Relaxed structures from a DFT study of the As vacancy at the As core of the 30° Shockley partial in GaAs (F-43m)

They can include metastable forms and reference structures, such as a clean host or a free molecule. Learned potentials proposed many of the starting structures, and made any amorphous part.

The defect in the dipole's cell (As287Ga288, net moment 1 μB), relaxed in r2SCAN:
575
Lattice="21.4436 -19.6645 0.9696 20.3312 19.6645 -0.8532 0 0 16.0337" pbc="T T T"
As 12.496 9.406 -0.362
Ga 28.726 10.24 -0.284
As 17.191 6.128 -0.186
As 24.154 6.125 -0.152
Ga 19.514 6.938 -0.153
Ga 26.46 6.944 -0.204
As 19.487 9.39 -0.162
As 26.43 9.397 -0.205
Ga 14.83 10.216 -0.233
Ga 21.804 10.204 -0.154
As 14.855 12.677 -0.205
Ga 24.219 3.672 -0.1
As 21.801 12.656 -0.115
Ga 17.187 13.489 -0.128
Ga 24.11 13.472 -0.139
As 24.119 15.92 -0.056
As 17.25 15.944 -0.041
Ga 19.582 16.777 -0.01
As 12.815 -0.456 0.096
Ga 12.942 -2.92 0.244
Ga 26.86 -2.86 0.233
Ga 10.694 -6.189 0.438
As 10.669 -3.746 0.438
As 31.642 -3.586 0.394
Ga 31.622 -6.069 0.494
As 8.391 -6.987 0.608
Ga 6.072 -2.906 0.775
Ga 33.999 -2.806 0.863
As 6.132 -0.455 1.006
Ga 3.903 0.433 0.973
As 41.228 -0.424 1.111
Ga 38.938 0.412 1.167
As 4.239 2.87 1.218
As 34.165 -0.364 1.283
Ga 6.625 3.615 1.296
As 6.655 6.095 1.374
Ga 34.489 3.753 1.506
As 34.525 6.197 1.534
Ga 8.986 6.918 1.556
Ga 11.328 10.252 1.616
As 9.361 -0.526 1.699
As 11.42 2.814 1.7
As 32.191 2.997 1.676
As 13.688 6.131 1.721
Ga 29.909 7.004 1.673
As 29.89 9.445 1.695
Ga 13.731 3.676 1.802
Ga 27.68 3.681 1.849
As 27.623 6.139 1.791
Ga 16.016 6.946 1.804
As 16 9.402 1.785
As 22.96 9.386 1.846
Ga 18.326 10.213 1.84
Ga 25.27 10.203 1.81
As 25.259 12.652 1.846
As 18.425 2.856 1.902
As 25.383 2.855 1.907
Ga 20.741 3.667 1.914
As 20.678 6.12 1.86
Ga 22.991 6.934 1.853
As 18.338 12.669 1.879
Ga 20.657 13.487 1.9
As 23.216 -0.423 2.038
As 30.044 -0.408 1.953
Ga 11.56 0.377 2.047
Ga 18.537 0.406 2.036
Ga 25.518 0.402 2.004
As 20.702 15.942 1.99
Ga 23.016 16.776 1.977
As 16.221 -0.415 2.063
As 18.734 -16.788 2.212
Ga 21.048 -15.961 2.182
Ga 21.1 -6.141 2.25
As 21.04 -3.688 2.178
Ga 16.382 -2.867 2.19
Ga 23.353 -2.875 2.184
As 21.11 -13.505 2.255
Ga 16.498 -12.666 2.311
Ga 23.432 -12.691 2.266
As 16.501 -10.216 2.329
As 23.453 -10.234 2.289
Ga 18.81 -9.405 2.287
Ga 25.779 -9.426 2.334
As 18.787 -6.952 2.263
As 25.77 -6.967 2.303
Ga 14.141 -6.14 2.332
As 14.085 -3.686 2.273
As 28.052 -3.682 2.28
Ga 30.372 -2.821 2.32
Ga 11.862 -9.398 2.448
Ga 28.093 -6.139 2.375
Ga 9.489 -2.855 2.412
Ga 32.171 0.656 2.378
As 30.451 -10.268 2.482
As 11.834 -6.942 2.459
As 32.792 -6.936 2.534
Ga 7.23 -6.196 2.634
As 7.24 -3.761 2.704
Ga 35.134 -6.149 2.758
As 35.19 -3.691 2.846
Ga 37.546 -2.888 2.943
Ga 7.489 0.391 2.943
As 2.834 -0.424 2.997
Ga 0.55 0.418 3.05
As 37.793 -0.434 3.155
Ga 35.51 0.37 3.248
As 7.777 2.823 3.337
As 35.617 2.861 3.461
Ga 10.148 3.591 3.621
As 10.162 6.075 3.599
Ga 33.375 7.007 3.553
As 12.494 9.408 3.649
Ga 31.085 3.851 3.69
As 31.05 6.266 3.679
Ga 12.489 6.934 3.698
Ga 28.735 10.225 3.724
As 14.922 2.854 3.837
As 28.842 2.863 3.841
As 17.189 6.125 3.823
Ga 26.464 6.947 3.801
As 19.488 9.392 3.845
As 26.431 9.398 3.802
Ga 14.826 10.222 3.777
As 14.846 12.684 3.808
As 21.915 2.85 3.927
Ga 17.248 3.671 3.888
Ga 24.219 3.668 3.905
As 24.159 6.122 3.854
Ga 19.511 6.937 3.857
Ga 21.806 10.207 3.854
As 21.811 12.663 3.892
Ga 17.178 13.49 3.886
Ga 24.124 13.483 3.867
As 24.164 15.94 3.949
As 19.744 -0.419 4.032
Ga 15.016 0.407 4.05
Ga 22.046 0.399 4.025
Ga 28.913 0.381 3.977
As 17.23 15.946 3.982
Ga 19.558 16.776 4.008
As 12.69 -0.431 4.129
As 26.628 -0.424 4.051
As 22.19 -16.785 4.181
Ga 17.58 -15.962 4.234
Ga 24.522 -15.959 4.194
As 17.564 -3.687 4.19
As 24.53 -3.698 4.212
Ga 19.868 -2.871 4.167
Ga 26.848 -2.869 4.248
As 17.641 -13.503 4.298
As 24.59 -13.504 4.275
Ga 19.952 -12.685 4.266
Ga 26.928 -12.708 4.334
As 19.966 -10.228 4.288
Ga 15.344 -9.405 4.341
Ga 22.284 -9.416 4.288
As 15.318 -6.956 4.319
As 22.266 -6.961 4.264
Ga 24.588 -6.152 4.291
Ga 17.623 -6.14 4.264
Ga 12.908 -2.874 4.275
As 13.039 -10.217 4.42
As 26.956 -10.241 4.35
As 29.299 -6.937 4.406
As 31.659 -3.583 4.399
Ga 29.286 -9.412 4.458
Ga 10.656 -6.112 4.471
Ga 31.629 -6.066 4.5
As 10.602 -3.635 4.467
As 8.381 -6.995 4.614
Ga 6.147 -2.911 4.75
Ga 34.04 -2.842 4.857
As 6.347 -0.449 4.937
Ga 32.257 0.653 4.863
Ga 4.052 0.418 4.987
As 41.156 -0.424 5.148
Ga 38.869 0.416 5.213
As 4.239 2.876 5.226
As 34.382 -0.427 5.28
Ga 6.583 3.692 5.305
As 6.644 6.147 5.39
Ga 34.51 3.761 5.484
As 34.531 6.205 5.539
As 32.229 2.979 5.639
Ga 8.985 6.936 5.561
Ga 11.328 10.26 5.624
As 11.38 2.789 5.707
As 13.677 6.116 5.73
Ga 29.903 7.005 5.711
As 29.889 9.441 5.716
Ga 13.716 3.654 5.805
Ga 27.67 3.682 5.827
As 27.617 6.138 5.799
Ga 16.009 6.938 5.811
As 15.997 9.396 5.79
Ga 18.325 10.208 5.847
Ga 25.269 10.196 5.818
As 30.242 -0.35 5.947
As 18.439 2.857 5.905
As 25.374 2.853 5.916
Ga 20.75 3.669 5.921
As 20.683 6.121 5.866
Ga 22.995 6.933 5.858
As 22.96 9.385 5.853
As 25.255 12.645 5.857
As 18.341 12.664 5.883
Ga 20.66 13.485 5.905
As 16.291 -0.421 6.015
Ga 18.584 0.407 6.015
Ga 25.479 0.399 6.038
As 20.71 15.941 5.988
Ga 23.025 16.778 5.971
As 23.188 -0.428 6.057
As 18.718 -16.785 6.225
Ga 21.036 -15.957 6.195
As 14.11 -3.708 6.249
As 21.035 -3.69 6.187
Ga 16.401 -2.872 6.184
Ga 23.348 -2.879 6.194
Ga 11.607 0.377 6.217
As 21.105 -13.501 6.265
Ga 16.505 -12.664 6.317
Ga 23.426 -12.682 6.278
As 16.501 -10.214 6.338
As 23.452 -10.226 6.299
Ga 18.812 -9.406 6.297
Ga 25.781 -9.418 6.344
As 18.785 -6.953 6.272
As 25.777 -6.957 6.311
Ga 14.154 -6.159 6.327
Ga 21.098 -6.144 6.26
As 28.074 -3.662 6.285
Ga 30.4 -2.784 6.318
Ga 11.872 -9.434 6.432
As 11.857 -6.993 6.415
Ga 28.104 -6.124 6.382
As 30.451 -10.255 6.491
As 32.79 -6.929 6.546
Ga 7.226 -6.215 6.643
Ga 9.516 -3.002 6.605
As 7.221 -3.777 6.734
Ga 35.13 -6.144 6.779
As 35.175 -3.685 6.883
Ga 37.526 -2.874 6.966
As 2.855 -0.421 6.962
Ga 0.573 0.42 7.023
Ga 7.33 0.43 7.023
As 9.507 -0.612 7.248
As 37.713 -0.414 7.216
Ga 35.415 0.45 7.34
As 7.752 2.852 7.321
As 35.601 2.91 7.482
Ga 10.141 3.608 7.621
As 10.155 6.086 7.604
Ga 33.37 7 7.566
Ga 31.085 3.731 7.677
As 31.069 6.184 7.68
Ga 12.488 6.938 7.703
As 12.495 9.411 7.655
Ga 28.723 10.222 7.732
As 14.952 2.855 7.835
As 28.813 2.885 7.84
As 17.198 6.134 7.828
Ga 26.458 6.936 7.813
As 26.426 9.387 7.811
Ga 14.83 10.219 7.783
As 14.855 12.679 7.813
Ga 28.996 0.44 7.911
As 21.915 2.849 7.938
Ga 17.265 3.684 7.888
Ga 24.22 3.669 7.916
As 24.152 6.121 7.864
Ga 19.519 6.943 7.863
As 19.49 9.395 7.854
Ga 21.807 10.207 7.862
As 21.805 12.661 7.902
Ga 17.188 13.49 7.89
Ga 24.115 13.476 7.875
As 26.694 -0.412 8.028
Ga 15.213 0.416 8.025
Ga 22.03 0.396 8.046
As 17.251 15.946 7.979
As 24.136 15.929 7.956
Ga 19.582 16.779 8.012
As 12.971 -0.462 8.09
As 19.731 -0.419 8.051
As 22.189 -16.784 8.186
Ga 24.516 -15.956 8.202
As 17.56 -3.689 8.201
As 24.539 -3.692 8.219
Ga 19.865 -2.871 8.178
Ga 26.858 -2.861 8.249
Ga 17.583 -15.957 8.253
As 17.64 -13.498 8.311
As 24.588 -13.501 8.282
Ga 19.953 -12.684 8.28
As 19.969 -10.227 8.299
Ga 22.287 -9.414 8.302
As 15.312 -6.961 8.331
As 22.271 -6.958 8.273
Ga 17.618 -6.142 8.274
Ga 24.594 -6.15 8.301
Ga 12.984 -2.923 8.27
Ga 26.92 -12.692 8.355
As 13.025 -10.213 8.439
As 26.952 -10.231 8.367
Ga 15.337 -9.412 8.352
As 29.294 -6.935 8.418
As 31.642 -3.583 8.412
Ga 29.284 -9.409 8.469
Ga 10.728 -6.305 8.471
Ga 31.622 -6.065 8.512
As 10.755 -3.897 8.464
As 8.393 -7.011 8.617
Ga 6.1 -2.909 8.759
Ga 33.998 -2.804 8.881
As 6.15 -0.44 8.961
Ga 3.912 0.435 9.025
As 41.235 -0.424 9.152
Ga 38.942 0.413 9.198
As 4.223 2.88 9.237
As 34.163 -0.361 9.3
Ga 6.582 3.679 9.315
As 6.64 6.136 9.405
Ga 34.489 3.754 9.525
As 34.524 6.199 9.554
Ga 8.981 6.931 9.573
Ga 11.328 10.256 9.633
As 11.436 2.823 9.678
As 32.19 2.998 9.694
As 13.695 6.137 9.73
Ga 29.908 7 9.692
As 29.89 9.44 9.715
As 9.597 -0.625 9.773
Ga 13.753 3.683 9.797
As 27.622 6.136 9.809
Ga 16.023 6.951 9.817
As 16.004 9.406 9.8
Ga 25.273 10.203 9.824
As 18.439 2.858 9.915
As 25.382 2.854 9.925
Ga 20.751 3.673 9.93
Ga 27.679 3.679 9.867
As 20.684 6.125 9.876
Ga 22.996 6.938 9.869
As 22.964 9.39 9.862
Ga 18.33 10.217 9.856
As 18.342 12.672 9.896
As 25.266 12.653 9.859
Ga 20.663 13.49 9.918
As 30.04 -0.407 9.971
Ga 11.774 0.411 10.004
Ga 25.516 0.401 10.021
As 20.714 15.946 10.006
Ga 23.032 16.778 9.991
As 16.312 -0.422 10.066
As 23.214 -0.423 10.056
Ga 18.6 0.41 10.055
As 18.733 -16.787 10.235
Ga 21.048 -15.96 10.209
As 21.04 -3.687 10.194
Ga 16.415 -2.876 10.208
Ga 23.354 -2.875 10.201
As 21.11 -13.505 10.278
Ga 16.498 -12.667 10.33
Ga 23.432 -12.692 10.295
As 16.5 -10.216 10.347
As 23.452 -10.234 10.313
Ga 18.811 -9.406 10.305
As 18.787 -6.953 10.28
As 25.768 -6.968 10.327
Ga 14.158 -6.165 10.348
Ga 21.1 -6.141 10.268
As 14.123 -3.713 10.285
As 28.049 -3.681 10.298
Ga 30.37 -2.821 10.337
Ga 25.779 -9.428 10.365
Ga 28.092 -6.138 10.395
Ga 9.566 -3.015 10.396
Ga 32.168 0.657 10.395
As 30.45 -10.258 10.502
Ga 11.874 -9.435 10.479
As 11.86 -6.99 10.499
As 32.792 -6.933 10.552
Ga 7.238 -6.201 10.636
As 7.261 -3.763 10.699
Ga 35.134 -6.148 10.776
Ga 7.528 0.374 10.848
As 35.188 -3.69 10.863
Ga 37.544 -2.888 10.962
As 2.882 -0.429 11.052
Ga 0.583 0.415 11.09
As 37.786 -0.435 11.175
Ga 35.505 0.371 11.267
As 7.803 2.803 11.299
As 35.616 2.862 11.48
Ga 10.16 3.591 11.592
As 10.166 6.073 11.607
Ga 33.376 7.002 11.581
Ga 31.084 3.851 11.709
As 31.05 6.266 11.699
Ga 12.493 6.933 11.707
As 12.495 9.407 11.664
Ga 28.737 10.234 11.741
As 14.94 2.86 11.843
As 17.196 6.131 11.837
Ga 26.467 6.952 11.819
As 26.434 9.405 11.819
Ga 14.827 10.222 11.792
As 14.846 12.684 11.824
As 21.918 2.853 11.946
As 28.841 2.863 11.859
Ga 17.266 3.68 11.9
Ga 24.221 3.671 11.923
As 24.161 6.126 11.872
Ga 19.519 6.943 11.873
As 19.494 9.397 11.862
Ga 21.812 10.213 11.871
As 21.821 12.669 11.908
Ga 17.179 13.489 11.903
Ga 24.136 13.491 11.882
Ga 15.143 0.42 12.037
Ga 28.91 0.381 11.995
As 17.233 15.945 11.998
As 24.188 15.947 11.958
Ga 19.562 16.773 12.022
As 12.837 -0.461 12.054
As 19.758 -0.417 12.069
As 26.624 -0.423 12.07
Ga 22.057 0.401 12.053
As 22.199 -16.786 12.207
Ga 24.535 -15.969 12.229
As 17.576 -3.689 12.217
As 24.529 -3.696 12.231
Ga 19.878 -2.869 12.189
Ga 17.579 -15.961 12.254
As 17.639 -13.502 12.318
As 24.594 -13.513 12.304
Ga 19.951 -12.684 12.287
As 19.965 -10.227 12.308
Ga 22.282 -9.414 12.31
As 15.325 -6.96 12.345
As 22.265 -6.959 12.284
Ga 24.586 -6.15 12.312
Ga 17.629 -6.142 12.286
Ga 12.946 -2.918 12.278
Ga 26.846 -2.868 12.267
Ga 26.934 -12.724 12.386
As 26.959 -10.252 12.385
Ga 15.347 -9.409 12.363
As 29.297 -6.939 12.426
As 31.657 -3.584 12.416
As 13.043 -10.224 12.457
Ga 29.285 -9.414 12.481
Ga 10.67 -6.129 12.495
Ga 31.627 -6.068 12.518
As 10.63 -3.637 12.492
As 8.385 -6.978 12.631
Ga 6.178 -2.897 12.75
Ga 34.038 -2.843 12.874
Ga 32.253 0.652 12.879
As 6.565 -0.472 12.985
Ga 4.191 0.388 13.03
As 41.154 -0.427 13.162
Ga 38.867 0.416 13.228
As 4.284 2.85 13.247
As 34.376 -0.429 13.296
Ga 6.654 3.581 13.35
As 6.672 6.069 13.423
Ga 34.509 3.759 13.504
As 34.532 6.201 13.563
Ga 8.991 6.917 13.582
Ga 11.327 10.253 13.641
As 11.368 2.803 13.713
As 32.227 2.978 13.657
As 13.675 6.115 13.743
Ga 29.903 7.013 13.729
As 29.889 9.452 13.735
Ga 13.743 3.653 13.819
Ga 27.671 3.686 13.845
As 27.618 6.143 13.818
Ga 16.013 6.934 13.826
As 15.997 9.393 13.806
Ga 25.277 10.211 13.835
As 18.438 2.859 13.925
As 25.375 2.856 13.934
Ga 20.752 3.672 13.939
As 20.685 6.125 13.884
Ga 22.999 6.94 13.875
As 22.967 9.393 13.871
Ga 18.325 10.206 13.863
As 18.342 12.663 13.899
As 25.268 12.665 13.875
Ga 20.663 13.484 13.92
As 30.239 -0.351 13.964
As 20.716 15.939 14.001
Ga 23.034 16.772 13.981
As 16.284 -0.418 14.061
As 23.19 -0.425 14.085
Ga 18.584 0.41 14.051
Ga 25.481 0.402 14.06
Ga 11.918 0.463 14.066
As 18.721 -16.785 14.244
Ga 21.04 -15.959 14.216
As 21.037 -3.688 14.211
Ga 16.407 -2.872 14.207
Ga 23.349 -2.876 14.215
As 21.105 -13.503 14.284
Ga 16.503 -12.663 14.337
Ga 23.427 -12.685 14.299
As 23.453 -10.228 14.318
Ga 18.811 -9.404 14.317
As 18.785 -6.952 14.296
As 25.777 -6.958 14.331
Ga 14.157 -6.156 14.349
Ga 21.098 -6.141 14.28
As 14.114 -3.703 14.28
As 28.073 -3.663 14.303
Ga 30.399 -2.785 14.335
As 16.502 -10.213 14.361
Ga 25.782 -9.42 14.368
Ga 28.104 -6.125 14.401
As 30.453 -10.269 14.508
Ga 11.869 -9.417 14.462
As 11.852 -6.968 14.456
As 32.789 -6.935 14.563
Ga 9.481 -2.804 14.56
Ga 7.245 -6.181 14.667
Ga 35.128 -6.147 14.795
As 7.226 -3.726 14.764
As 35.174 -3.688 14.898
As 2.876 -0.429 14.949
Ga 37.525 -2.877 14.981
Ga 0.588 0.419 15.02
As 37.706 -0.417 15.227
Ga 7.697 0.163 15.271
Ga 35.411 0.447 15.355
As 7.861 2.696 15.371
As 35.601 2.906 15.499
As 10.168 6.073 15.619
Ga 33.369 7.006 15.584
Ga 10.169 3.594 15.69
Ga 31.086 3.732 15.694
As 31.069 6.186 15.696
Ga 12.493 6.934 15.725
Ga 28.999 0.441 15.929
As 14.932 2.855 15.864
As 28.814 2.887 15.856
Ga 17.256 3.677 15.908
As 26.698 -0.411 16.046
Ga 15.118 0.411 16.039
As 21.913 2.851 15.957
As 19.717 -0.417 16.085
Ga 22.022 0.399 16.071
As 22.205 -16.786 16.199
Ga 24.541 -15.968 16.215
As 17.553 -3.683 16.228
As 24.54 -3.69 16.236
Ga 19.86 -2.869 16.199
Ga 17.581 -15.957 16.268
As 17.639 -13.499 16.328
As 24.597 -13.511 16.294
Ga 19.951 -12.683 16.296
As 19.969 -10.227 16.316
Ga 22.286 -9.413 16.317
As 22.272 -6.957 16.29
Ga 17.615 -6.137 16.295
Ga 24.593 -6.146 16.316
Ga 26.937 -12.722 16.368
As 26.958 -10.252 16.38
Ga 15.335 -9.404 16.372
As 15.307 -6.952 16.357
As 29.295 -6.942 16.433
As 13.023 -10.205 16.461
Ga 29.286 -9.418 16.485
